Relaxed structures: Pnma MoO3(100) on P4mm PbTiO3(210)

5 cells of MoO3(100) on 2 of PbTiO3(210), with [02-1] along [001]; the film is strained by +2.5% and −2.4% in the plane and −0.3% along its normal. The learned potential PET-MAD placed the film on the substrate, for up to three pairs of terminations. DFT then relaxed up to 6 Å on each side of the interface, with the rest of the substrate held and the rest of the film rigid, and the same atoms of each slab alone.

The interface (30 Mo, 156 O, 22 Pb and 22 Ti atoms), relaxed in r2SCAN+rVV10:
230
Lattice="8.2659 0 0 0 8.7102 0 0 0 53.76" pbc="T T F"
O 2.487 1.316 6.919
O 6.62 1.316 6.919
Pb 0.225 5.2 7.326
Pb 4.358 5.2 7.326
O 2.536 7.063 7.929
O 6.669 7.063 7.929
O 0.367 2.899 7.965
O 4.5 2.899 7.965
Pb 3.989 0.124 8.113
Pb 8.121 0.124 8.113
Ti 2.187 2.605 8.084
Ti 6.32 2.605 8.084
O 2.481 4.507 8.431
O 6.614 4.507 8.431
O 0.429 6.029 9.503
O 4.562 6.029 9.503
Ti 2.269 6.264 9.54
Ti 6.402 6.264 9.54
O 2.516 1.748 9.668
O 6.649 1.748 9.668
O 2.512 7.815 10.573
O 6.644 7.815 10.573
Pb 0.052 3.524 10.652
Pb 4.185 3.524 10.652
O 2.556 5.167 11.34
O 6.689 5.167 11.34
Ti 2.203 0.833 11.376
Ti 6.336 0.833 11.376
O 0.447 0.874 11.42
O 4.58 0.874 11.42
O 2.542 2.613 12.242
O 6.676 2.613 12.242
Pb 0.016 6.968 12.242
Pb 4.149 6.968 12.242
O 2.542 0 13.112
O 6.676 0 13.112
O 0.443 4.355 13.112
Ti 2.231 4.355 13.112
O 4.576 4.355 13.112
Ti 6.364 4.355 13.112
Pb 0.016 1.742 13.983
Pb 4.149 1.742 13.983
O 2.542 6.097 13.983
O 6.676 6.097 13.983
O 2.542 3.484 14.854
O 6.676 3.484 14.854
O 0.443 7.839 14.854
Ti 2.231 7.839 14.854
O 4.576 7.839 14.854
Ti 6.364 7.839 14.854
O 2.542 0.871 15.726
O 6.676 0.871 15.726
Pb 0.016 5.226 15.726
Pb 4.149 5.226 15.726
O 0.443 2.613 16.597
Ti 2.231 2.613 16.597
O 4.576 2.613 16.597
Ti 6.364 2.613 16.597
O 2.542 6.968 16.597
O 6.676 6.968 16.597
Pb 0.016 0 17.468
Pb 4.149 0 17.468
O 2.542 4.355 17.468
O 6.676 4.355 17.468
O 2.542 1.742 18.339
O 6.676 1.742 18.339
O 0.443 6.097 18.339
Ti 2.231 6.097 18.339
O 4.576 6.097 18.339
Ti 6.364 6.097 18.339
Pb 0.016 3.484 19.21
Pb 4.149 3.484 19.21
O 2.542 7.839 19.21
O 6.676 7.839 19.21
O 0.443 0.871 20.081
Ti 2.231 0.871 20.081
O 4.576 0.871 20.081
Ti 6.364 0.871 20.081
O 2.542 5.226 20.081
O 6.676 5.226 20.081
O 2.543 2.631 20.985
O 6.696 2.614 20.977
Pb 4.109 6.993 21.008
Pb 8.249 6.975 21.013
O 6.695 0.013 21.766
O 2.542 0.061 21.794
O 0.453 4.404 21.804
Ti 2.217 4.404 21.818
Ti 6.371 4.387 21.84
O 4.589 4.337 21.901
Pb 0.032 1.577 22.544
O 2.549 6.106 22.596
O 6.654 6.137 22.598
Pb 4.128 1.632 22.653
O 0.434 7.769 23.482
O 4.465 7.811 23.478
O 6.755 3.612 23.609
O 2.406 3.572 23.747
Ti 2.269 7.748 23.744
Ti 6.275 7.804 23.67
O 6.481 0.931 24.239
O 2.457 0.881 24.506
Pb 4.283 5.327 24.522
Pb 0.066 5.587 24.52
Ti 2.01 2.485 25.135
Ti 6.512 2.517 25.073
O 2.37 6.684 25.143
O 6.498 6.837 25.143
O 0.271 2.592 25.466
O 4.878 3.03 25.49
O 6.259 1.411 27.033
O 2.577 3.057 27.018
O 0.934 8.374 26.988
O 7.457 4.667 27.073
O 4.373 6.426 27.053
Mo 1.079 8.406 28.645
Mo 6.095 1.441 28.713
Mo 2.74 3.17 28.735
Mo 7.674 4.911 28.726
Mo 4.401 6.688 28.702
O 0.185 6.49 28.809
O 5.147 8.282 28.821
O 1.834 1.271 28.909
O 3.483 4.736 28.907
O 4.282 2.105 29.138
O 6.783 3.015 29.058
O 2.631 7.33 29.147
O 7.594 0.35 29.239
O 0.972 3.85 29.208
O 5.936 5.608 29.249
O 5.915 1.203 31.031
O 2.623 2.951 30.976
O 7.582 4.709 31.034
O 4.266 6.448 31.01
O 0.962 8.159 31.035
O 3.404 0.298 31.307
O 0.108 2.038 31.321
O 5.056 3.779 31.313
O 1.769 5.515 31.31
O 6.711 7.262 31.323
Mo 0.85 3.617 31.549
Mo 7.473 0.12 31.552
Mo 4.169 1.867 31.551
Mo 5.8 5.359 31.55
Mo 2.498 7.101 31.551
O 7.53 0.254 33.213
O 4.224 1.996 33.213
O 0.918 3.738 33.213
O 5.877 5.48 33.213
O 2.571 7.222 33.213
O 1.749 1.133 33.811
O 6.708 2.875 33.811
O 3.402 4.617 33.811
O 0.096 6.359 33.811
O 5.055 8.101 33.811
Mo 1.683 0.992 35.476
Mo 6.642 2.734 35.476
Mo 3.336 4.476 35.476
Mo 0.029 6.218 35.476
Mo 4.989 7.96 35.476
O 5.919 1.154 35.709
O 2.613 2.896 35.709
O 7.572 4.638 35.709
O 4.266 6.38 35.709
O 0.959 8.122 35.709
O 3.466 0.353 35.982
O 0.16 2.095 35.982
O 5.12 3.838 35.982
O 1.813 5.58 35.982
O 6.773 7.322 35.982
O 1.793 1.215 37.824
O 6.753 2.957 37.824
O 3.447 4.699 37.824
O 0.14 6.441 37.824
O 5.1 8.183 37.824
O 7.612 0.41 38.097
O 4.306 2.153 38.097
O 0.999 3.895 38.097
O 5.959 5.637 38.097
O 2.652 7.379 38.097
Mo 3.574 0.577 38.332
Mo 0.268 2.318 38.332
Mo 5.227 4.061 38.332
Mo 1.921 5.803 38.332
Mo 6.88 7.545 38.332
O 3.505 0.439 39.997
O 0.199 2.181 39.997
O 5.158 3.923 39.997
O 1.852 5.665 39.997
O 6.811 7.407 39.997
O 5.987 1.315 40.606
O 2.681 3.057 40.606
O 7.64 4.799 40.606
O 4.334 6.541 40.606
O 1.028 8.283 40.606
Mo 6.053 1.442 42.271
Mo 2.746 3.184 42.271
Mo 7.706 4.926 42.271
Mo 4.399 6.668 42.271
Mo 1.093 8.41 42.271
O 1.843 1.264 42.511
O 6.802 3.006 42.511
O 3.496 4.748 42.511
O 0.189 6.49 42.511
O 5.149 8.232 42.511
O 7.592 0.344 42.777
O 4.285 2.086 42.777
O 0.979 3.828 42.777
O 5.939 5.57 42.777
O 2.632 7.312 42.777
O 5.943 1.219 44.63
O 2.637 2.961 44.63
O 7.596 4.703 44.63
O 4.29 6.445 44.63
O 0.984 8.187 44.63
O 3.427 0.287 44.916
O 0.12 2.029 44.916
O 5.08 3.771 44.916
O 1.774 5.513 44.916
O 6.733 7.255 44.916
Mo 7.469 0.12 45.149
Mo 4.163 1.862 45.149
Mo 0.857 3.604 45.149
Mo 5.816 5.346 45.149
Mo 2.51 7.088 45.149
O 7.538 0.253 46.807
O 4.232 1.995 46.807
O 0.925 3.737 46.807
O 5.885 5.479 46.807
O 2.579 7.221 46.807

The slab of P4mm PbTiO3(210) alone (66 O, 22 Pb and 22 Ti atoms), relaxed in r2SCAN+rVV10:
110
Lattice="8.2659 0 0 0 8.7102 0 0 0 32" pbc="T T F"
O 2.487 1.316 6.604
O 6.62 1.316 6.604
Pb 0.225 5.2 7.011
Pb 4.358 5.2 7.011
O 2.536 7.063 7.614
O 6.669 7.063 7.614
O 0.367 2.899 7.65
O 4.5 2.899 7.65
Pb 3.989 0.124 7.798
Pb 8.121 0.124 7.798
Ti 2.187 2.605 7.769
Ti 6.32 2.605 7.769
O 2.481 4.507 8.117
O 6.614 4.507 8.117
O 0.429 6.029 9.188
O 4.562 6.029 9.188
Ti 2.269 6.264 9.225
Ti 6.402 6.264 9.225
O 2.516 1.748 9.354
O 6.649 1.748 9.354
Pb 0.052 3.524 10.338
Pb 4.185 3.524 10.338
O 2.512 7.815 10.258
O 6.644 7.815 10.258
O 2.556 5.167 11.025
O 6.689 5.167 11.025
Ti 2.203 0.833 11.061
Ti 6.336 0.833 11.061
O 0.447 0.874 11.105
O 4.58 0.874 11.105
O 2.542 2.613 11.927
O 6.676 2.613 11.927
Pb 0.016 6.968 11.927
Pb 4.149 6.968 11.927
O 2.542 0 12.798
O 6.676 0 12.798
O 0.443 4.355 12.798
Ti 2.231 4.355 12.798
O 4.576 4.355 12.798
Ti 6.364 4.355 12.798
Pb 0.016 1.742 13.669
Pb 4.149 1.742 13.669
O 2.542 6.097 13.669
O 6.676 6.097 13.669
O 2.542 3.484 14.54
O 6.676 3.484 14.54
O 0.443 7.839 14.54
Ti 2.231 7.839 14.54
O 4.576 7.839 14.54
Ti 6.364 7.839 14.54
O 2.542 0.871 15.411
O 6.676 0.871 15.411
Pb 0.016 5.226 15.411
Pb 4.149 5.226 15.411
O 0.443 2.613 16.282
Ti 2.231 2.613 16.282
O 4.576 2.613 16.282
Ti 6.364 2.613 16.282
O 2.542 6.968 16.282
O 6.676 6.968 16.282
Pb 0.016 0 17.153
Pb 4.149 0 17.153
O 2.542 4.355 17.153
O 6.676 4.355 17.153
O 2.542 1.742 18.024
O 6.676 1.742 18.024
O 0.443 6.097 18.024
Ti 2.231 6.097 18.024
O 4.576 6.097 18.024
Ti 6.364 6.097 18.024
Pb 0.016 3.484 18.895
Pb 4.149 3.484 18.895
O 2.542 7.839 18.895
O 6.676 7.839 18.895
O 0.443 0.871 19.766
Ti 2.231 0.871 19.766
O 4.576 0.871 19.766
Ti 6.364 0.871 19.766
O 2.542 5.226 19.766
O 6.676 5.226 19.766
O 2.562 2.62 20.687
O 6.7 2.612 20.663
Pb 0.005 6.973 20.673
Pb 4.139 6.998 20.673
O 6.687 0.029 21.479
O 2.552 0.058 21.493
O 0.475 4.382 21.522
Ti 2.24 4.416 21.494
Ti 6.365 4.398 21.513
O 4.588 4.335 21.579
Pb 0.04 1.597 22.199
Pb 4.159 1.631 22.277
O 2.572 6.092 22.314
O 6.681 6.112 22.3
O 0.431 7.722 23.217
O 4.505 7.794 23.187
O 6.729 3.57 23.292
O 2.427 3.538 23.439
Ti 2.262 7.74 23.423
Ti 6.314 7.812 23.385
O 6.592 0.874 24.058
O 2.408 0.891 24.189
Pb 4.33 5.462 24.236
Pb 0.064 5.571 24.174
Ti 2.071 2.489 24.814
Ti 6.597 2.524 24.774
O 6.452 6.756 24.826
O 2.451 6.747 24.86
O 0.351 2.695 25.288
O 5.016 2.906 25.394

The strained slab of Pnma MoO3(100) alone (30 Mo and 90 O atoms), relaxed in r2SCAN+rVV10:
120
Lattice="8.2659 0 0 0 8.7102 0 0 0 33.6" pbc="T T F"
O 5.976 1.324 6.962
O 2.664 3.071 6.965
O 7.634 4.807 6.963
O 4.319 6.552 6.965
O 1.022 8.292 6.965
Mo 6.041 1.453 8.621
Mo 2.734 3.196 8.623
Mo 7.694 4.937 8.622
Mo 4.388 6.68 8.623
Mo 1.081 8.422 8.623
O 1.827 1.282 8.864
O 6.786 3.023 8.861
O 3.48 4.766 8.864
O 0.174 6.507 8.863
O 5.134 8.251 8.862
O 7.574 0.351 9.129
O 4.267 2.095 9.13
O 0.96 3.835 9.13
O 5.92 5.578 9.13
O 2.614 7.32 9.131
O 5.92 1.218 10.984
O 2.612 2.961 10.985
O 7.574 4.701 10.985
O 4.266 6.445 10.985
O 0.96 8.185 10.985
O 3.402 0.291 11.248
O 0.095 2.031 11.248
O 5.055 3.774 11.248
O 1.748 5.516 11.248
O 6.708 7.258 11.248
Mo 7.451 0.114 11.489
Mo 4.146 1.856 11.489
Mo 0.838 3.597 11.49
Mo 5.798 5.341 11.489
Mo 2.491 7.082 11.49
O 7.518 0.245 13.152
O 4.212 1.988 13.152
O 0.905 3.729 13.152
O 5.865 5.472 13.152
O 2.558 7.214 13.152
O 1.736 1.125 13.749
O 6.696 2.867 13.749
O 3.39 4.609 13.749
O 0.083 6.351 13.749
O 5.043 8.093 13.749
Mo 1.67 0.984 15.414
Mo 6.63 2.726 15.414
Mo 3.323 4.468 15.414
Mo 0.017 6.21 15.414
Mo 4.976 7.952 15.414
O 5.907 1.146 15.647
O 2.6 2.888 15.647
O 7.56 4.63 15.647
O 4.253 6.372 15.647
O 0.947 8.114 15.647
O 3.454 0.345 15.92
O 0.148 2.087 15.92
O 5.107 3.829 15.92
O 1.801 5.572 15.92
O 6.76 7.314 15.92
O 1.781 1.207 17.763
O 6.74 2.949 17.763
O 3.434 4.691 17.763
O 0.128 6.433 17.763
O 5.087 8.175 17.763
O 7.6 0.402 18.036
O 4.293 2.144 18.036
O 0.987 3.886 18.036
O 5.947 5.629 18.036
O 2.64 7.371 18.036
Mo 3.561 0.568 18.27
Mo 0.255 2.31 18.27
Mo 5.215 4.053 18.27
Mo 1.908 5.795 18.27
Mo 6.868 7.537 18.27
O 3.493 0.431 19.935
O 0.186 2.173 19.935
O 5.146 3.915 19.935
O 1.839 5.657 19.935
O 6.799 7.399 19.935
O 5.975 1.307 20.545
O 2.668 3.049 20.545
O 7.628 4.791 20.545
O 4.322 6.533 20.545
O 1.015 8.275 20.545
Mo 6.04 1.434 22.21
Mo 2.734 3.176 22.21
Mo 7.693 4.918 22.21
Mo 4.387 6.66 22.21
Mo 1.081 8.402 22.21
O 1.83 1.256 22.449
O 6.79 2.998 22.449
O 3.483 4.74 22.449
O 0.177 6.482 22.449
O 5.136 8.224 22.449
O 7.579 0.336 22.715
O 4.273 2.078 22.715
O 0.967 3.82 22.715
O 5.926 5.562 22.715
O 2.62 7.304 22.715
O 5.931 1.211 24.568
O 2.624 2.953 24.568
O 7.584 4.695 24.568
O 4.277 6.437 24.568
O 0.971 8.179 24.568
O 3.414 0.279 24.855
O 0.108 2.021 24.855
O 5.067 3.763 24.855
O 1.761 5.505 24.855
O 6.721 7.247 24.855
Mo 7.457 0.112 25.087
Mo 4.151 1.854 25.087
Mo 0.844 3.596 25.087
Mo 5.804 5.338 25.087
Mo 2.498 7.08 25.087
O 7.526 0.245 26.745
O 4.219 1.987 26.745
O 0.913 3.729 26.745
O 5.873 5.471 26.745
O 2.566 7.213 26.745

The interface (30 Mo, 156 O, 22 Pb and 22 Ti atoms), relaxed in r2SCAN+rVV10:
230
Lattice="8.2659 0 0 0 8.7102 0 0 0 53.76" pbc="T T F"
O 0.549 2.516 6.71
O 4.681 2.516 6.71
O 2.388 7.176 7.102
O 6.521 7.176 7.102
Ti 2.258 2.722 7.167
Ti 6.391 2.722 7.167
O 2.443 4.346 7.84
O 6.576 4.346 7.84
Pb 0.102 8.415 7.754
Pb 4.235 8.415 7.754
Ti 2.212 6.16 8.546
Ti 6.345 6.16 8.546
O 2.506 1.66 8.587
O 6.639 1.66 8.587
O 0.398 6.185 8.746
O 4.53 6.185 8.746
O 2.563 7.834 9.64
O 6.696 7.834 9.64
Pb 0.036 3.622 9.698
Pb 4.169 3.622 9.698
Ti 2.231 0.823 10.443
Ti 6.364 0.823 10.443
O 0.466 0.871 10.403
O 4.599 0.871 10.403
O 2.557 5.187 10.461
O 6.69 5.187 10.461
O 2.568 2.607 11.279
O 6.701 2.607 11.279
Pb 0.001 6.95 11.27
Pb 4.134 6.95 11.27
O 2.542 0 12.181
O 6.676 0 12.181
O 0.443 4.355 12.181
Ti 2.231 4.355 12.181
O 4.576 4.355 12.181
Ti 6.364 4.355 12.181
Pb 0.016 1.742 13.052
Pb 4.149 1.742 13.052
O 2.542 6.097 13.052
O 6.676 6.097 13.052
O 2.542 3.484 13.923
O 6.676 3.484 13.923
O 0.443 7.839 13.923
Ti 2.231 7.839 13.923
O 4.576 7.839 13.923
Ti 6.364 7.839 13.923
O 2.542 0.871 14.794
O 6.676 0.871 14.794
Pb 0.016 5.226 14.794
Pb 4.149 5.226 14.794
O 0.443 2.613 15.665
Ti 2.231 2.613 15.665
O 4.576 2.613 15.665
Ti 6.364 2.613 15.665
O 2.542 6.968 15.665
O 6.676 6.968 15.665
Pb 0.016 0 16.536
Pb 4.149 0 16.536
O 2.542 4.355 16.536
O 6.676 4.355 16.536
O 2.542 1.742 17.407
O 6.676 1.742 17.407
O 0.443 6.097 17.407
Ti 2.231 6.097 17.407
O 4.576 6.097 17.407
Ti 6.364 6.097 17.407
Pb 0.016 3.484 18.278
Pb 4.149 3.484 18.278
O 2.542 7.839 18.278
O 6.676 7.839 18.278
O 0.443 0.871 19.149
Ti 2.231 0.871 19.149
O 4.576 0.871 19.149
Ti 6.364 0.871 19.149
O 2.542 5.226 19.149
O 6.676 5.226 19.149
O 2.514 2.623 19.982
O 6.696 2.621 19.966
Pb 4.139 6.928 20.048
Pb 8.237 6.928 20.067
O 4.555 4.326 20.792
O 6.68 0.073 20.926
O 0.431 4.356 20.856
Ti 2.192 4.362 20.875
Ti 6.317 4.384 20.888
O 2.54 0.07 20.963
Pb 0.005 1.688 21.631
Pb 4.212 1.698 21.654
O 2.535 6.106 21.691
O 6.52 6.136 21.65
O 6.509 3.38 22.529
O 2.546 3.467 22.592
Ti 2.245 7.641 22.683
Ti 6.414 7.659 22.74
O 0.423 7.792 22.704
O 4.573 8.003 22.79
O 6.812 0.75 23.735
O 2.284 0.752 23.926
O 4.546 2.181 24.141
Ti 6.341 2.592 24.145
Ti 2.078 2.637 24.155
Pb 4.066 5.036 24.215
O 0.259 2.744 24.322
O 2.567 6.9 24.342
O 6.708 6.863 24.336
Pb 0.198 8.503 24.968
Pb 4.215 8.665 24.987
Pb 8.162 5.022 25.128
O 2.62 3.776 25.399
O 6.301 3.924 25.391
O 5.81 1.585 27.215
O 4.14 5.321 27.234
O 0.596 3.414 27.278
O 7.341 6.896 27.279
O 2.386 8.654 27.255
Mo 5.793 1.55 28.891
Mo 0.81 3.297 28.939
Mo 4.136 5.047 28.883
Mo 2.474 8.528 28.935
O 4.883 3.451 29.029
Mo 7.423 6.783 28.961
O 1.563 1.716 29.124
O 8.183 5.209 29.166
O 3.222 6.952 29.151
O 6.528 8.679 29.186
O 4.022 0.893 29.4
O 2.373 4.371 29.364
O 0.709 7.856 29.438
O 7.311 2.617 29.457
O 5.672 6.108 29.458
O 2.357 0.043 31.25
O 0.705 3.525 31.245
O 4.01 5.247 31.25
O 5.655 1.782 31.272
O 7.314 7.004 31.273
O 8.108 0.958 31.546
O 3.142 2.7 31.533
O 6.452 4.442 31.544
O 1.501 6.183 31.538
O 4.792 7.924 31.54
Mo 3.896 1.132 31.779
Mo 7.192 2.869 31.777
Mo 2.243 4.611 31.778
Mo 5.536 6.352 31.778
Mo 0.587 8.099 31.779
O 3.957 1 33.441
O 7.264 2.742 33.441
O 2.304 4.484 33.441
O 5.611 6.226 33.441
O 0.651 7.968 33.441
O 6.442 0.121 34.038
O 1.482 1.863 34.038
O 4.789 3.605 34.038
O 8.095 5.347 34.038
O 3.135 7.089 34.038
Mo 6.375 0.262 35.703
Mo 1.416 2.004 35.703
Mo 4.722 3.746 35.703
Mo 8.029 5.488 35.703
Mo 3.069 7.23 35.703
O 2.346 0.1 35.936
O 5.652 1.842 35.936
O 0.693 3.584 35.936
O 3.999 5.326 35.936
O 7.306 7.068 35.936
O 8.159 0.9 36.209
O 3.2 2.643 36.209
O 6.506 4.385 36.209
O 1.547 6.127 36.209
O 4.853 7.869 36.209
O 6.486 0.039 38.052
O 1.527 1.781 38.052
O 4.833 3.523 38.052
O 8.139 5.265 38.052
O 3.18 7.007 38.052
O 4.039 0.843 38.325
O 7.346 2.585 38.325
O 2.386 4.327 38.325
O 5.692 6.069 38.325
O 0.733 7.811 38.325
Mo 0.001 0.677 38.559
Mo 3.307 2.42 38.559
Mo 6.614 4.162 38.559
Mo 1.654 5.904 38.559
Mo 4.96 7.646 38.559
O 8.198 0.815 40.224
O 3.239 2.557 40.224
O 6.545 4.299 40.224
O 1.585 6.041 40.224
O 4.892 7.783 40.224
O 5.721 1.681 40.834
O 0.761 3.423 40.834
O 4.067 5.165 40.834
O 7.374 6.907 40.834
O 2.414 8.649 40.834
Mo 5.786 1.554 42.499
Mo 0.827 3.296 42.499
Mo 4.133 5.038 42.499
Mo 7.439 6.78 42.499
Mo 2.48 8.522 42.499
O 1.576 1.732 42.738
O 4.882 3.474 42.738
O 8.189 5.216 42.738
O 3.229 6.958 42.738
O 6.536 8.7 42.738
O 4.019 0.91 43.004
O 7.325 2.652 43.004
O 2.366 4.394 43.004
O 5.672 6.136 43.004
O 0.713 7.878 43.004
O 2.37 0.035 44.857
O 5.676 1.777 44.857
O 0.717 3.519 44.857
O 4.023 5.261 44.857
O 7.33 7.003 44.857
O 8.12 0.967 45.144
O 3.16 2.709 45.144
O 6.466 4.451 45.144
O 1.507 6.193 45.144
O 4.813 7.935 45.144
Mo 3.897 1.134 45.376
Mo 7.203 2.876 45.376
Mo 2.243 4.618 45.376
Mo 5.55 6.36 45.376
Mo 0.59 8.102 45.376
O 3.965 1.001 47.034
O 7.272 2.743 47.034
O 2.312 4.485 47.034
O 5.618 6.227 47.034
O 0.659 7.969 47.034

The slab of P4mm PbTiO3(210) alone (66 O, 22 Pb and 22 Ti atoms), relaxed in r2SCAN+rVV10:
110
Lattice="8.2659 0 0 0 8.7102 0 0 0 32" pbc="T T F"
O 0.549 2.516 6.693
O 4.681 2.516 6.693
O 2.388 7.176 7.085
O 6.521 7.176 7.085
Ti 2.258 2.722 7.15
Ti 6.391 2.722 7.15
Pb 0.102 8.415 7.737
Pb 4.235 8.415 7.737
O 2.443 4.346 7.824
O 6.576 4.346 7.824
Ti 2.212 6.16 8.529
Ti 6.345 6.16 8.529
O 2.506 1.66 8.57
O 6.639 1.66 8.57
O 0.398 6.185 8.729
O 4.53 6.185 8.729
O 2.563 7.834 9.623
O 6.696 7.834 9.623
Pb 0.036 3.622 9.681
Pb 4.169 3.622 9.681
Ti 2.231 0.823 10.427
Ti 6.364 0.823 10.427
O 0.466 0.871 10.386
O 4.599 0.871 10.386
O 2.557 5.187 10.445
O 6.69 5.187 10.445
O 2.568 2.607 11.262
O 6.701 2.607 11.262
Pb 0.001 6.95 11.254
Pb 4.134 6.95 11.254
O 2.542 0 12.164
O 6.676 0 12.164
O 0.443 4.355 12.164
Ti 2.231 4.355 12.164
O 4.576 4.355 12.164
Ti 6.364 4.355 12.164
Pb 0.016 1.742 13.036
Pb 4.149 1.742 13.036
O 2.542 6.097 13.036
O 6.676 6.097 13.036
O 2.542 3.484 13.906
O 6.676 3.484 13.906
O 0.443 7.839 13.906
Ti 2.231 7.839 13.906
O 4.576 7.839 13.906
Ti 6.364 7.839 13.906
O 2.542 0.871 14.777
O 6.676 0.871 14.777
Pb 0.016 5.226 14.777
Pb 4.149 5.226 14.777
O 0.443 2.613 15.649
Ti 2.231 2.613 15.649
O 4.576 2.613 15.649
Ti 6.364 2.613 15.649
O 2.542 6.968 15.649
O 6.676 6.968 15.649
Pb 0.016 0 16.52
Pb 4.149 0 16.52
O 2.542 4.355 16.52
O 6.676 4.355 16.52
O 2.542 1.742 17.391
O 6.676 1.742 17.391
O 0.443 6.097 17.391
Ti 2.231 6.097 17.391
O 4.576 6.097 17.391
Ti 6.364 6.097 17.391
Pb 0.016 3.484 18.262
Pb 4.149 3.484 18.262
O 2.542 7.839 18.262
O 6.676 7.839 18.262
O 0.443 0.871 19.133
Ti 2.231 0.871 19.133
O 4.576 0.871 19.133
Ti 6.364 0.871 19.133
O 2.542 5.226 19.133
O 6.676 5.226 19.133
O 2.538 2.621 19.972
O 6.671 2.621 19.972
Pb 4.115 6.948 20.03
Pb 8.248 6.948 20.03
O 0.439 4.344 20.831
O 4.572 4.344 20.831
O 2.539 0.063 20.921
O 6.672 0.063 20.921
Ti 2.2 4.379 20.855
Ti 6.332 4.379 20.855
Pb 0.06 1.691 21.603
Pb 4.193 1.691 21.603
O 2.499 6.109 21.688
O 6.633 6.109 21.688
O 2.507 3.447 22.568
O 6.64 3.447 22.568
Ti 2.256 7.681 22.709
Ti 6.389 7.681 22.709
O 0.414 7.909 22.746
O 4.547 7.909 22.746
O 2.466 0.697 23.827
O 6.599 0.697 23.827
Pb 3.966 5.089 24.084
Pb 8.1 5.089 24.084
Ti 2.176 2.607 24.162
Ti 6.309 2.607 24.162
O 0.358 2.307 24.271
O 4.491 2.307 24.271
O 2.527 6.862 24.317
O 6.66 6.862 24.317
Pb 0.211 8.7 24.935
Pb 4.345 8.7 24.935
O 2.485 3.905 25.311
O 6.618 3.905 25.311
